Relaxed structures: PbI2 on HfSSe

In the stack, the two sheets are strained by up to about 3% to share a cell.

The stack (Hf13I18Pb9S13Se13), relaxed in r2SCAN+rVV10:
66
Lattice="13.4994 0 0 6.7497 11.6908 0 0 0 24.3606" pbc="T T F"
S 7.782 0.301 7.025
S 4.156 1.2 7.028
S 14.022 2.102 7.022
S 10.382 3 7.024
S 6.749 3.898 7.027
S 3.118 4.798 7.027
S 12.979 5.699 7.026
S 9.347 6.593 7.027
S 5.712 7.491 7.028
S 15.574 8.391 7.027
S 11.943 9.294 7.028
S 8.311 10.187 7.024
S 18.168 11.088 7.021
Hf 9.863 0.9 8.377
Hf 6.231 1.799 8.39
Hf 2.597 2.698 8.383
Hf 12.462 3.6 8.379
Hf 8.826 4.497 8.388
Hf 5.192 5.395 8.391
Hf 15.058 6.296 8.39
Hf 11.423 7.194 8.391
Hf 7.789 8.092 8.385
Hf 17.651 8.992 8.382
Hf 14.017 9.893 8.39
Hf 10.385 10.79 8.387
Hf 6.75 11.69 8.372
Se 11.946 1.499 9.945
Se 2.073 0.593 9.958
Se 8.312 2.4 9.97
Se 4.672 3.296 9.977
Se 14.54 4.191 9.966
Se 10.909 5.096 9.972
Se 7.269 5.997 9.977
Se 17.13 6.897 9.976
Se 13.501 7.794 9.98
Se 9.861 8.692 9.974
Se 6.224 9.595 9.955
Se 16.096 10.499 9.963
Se 12.461 11.39 9.978
I 11.564 9.264 13.549
I 2.565 1.482 13.567
I 7.054 1.465 13.554
I 11.551 1.467 13.582
I 4.812 5.366 13.55
I 9.304 5.366 13.554
I 13.803 5.375 13.557
I 7.073 9.259 13.57
I 16.059 9.25 13.56
Pb 0.313 0.169 15.482
Pb 4.814 0.169 15.474
Pb 9.306 0.169 15.479
Pb 2.562 4.068 15.475
Pb 7.059 4.068 15.472
Pb 11.558 4.072 15.478
Pb 4.808 7.96 15.476
Pb 9.311 7.964 15.475
Pb 13.808 7.963 15.474
I 4.809 2.769 17.392
I 9.309 2.767 17.392
I 13.81 2.768 17.392
I 7.061 6.664 17.392
I 11.56 6.663 17.394
I 16.06 6.667 17.393
I 9.308 10.562 17.393
I 13.808 10.563 17.394
I 18.31 10.562 17.392
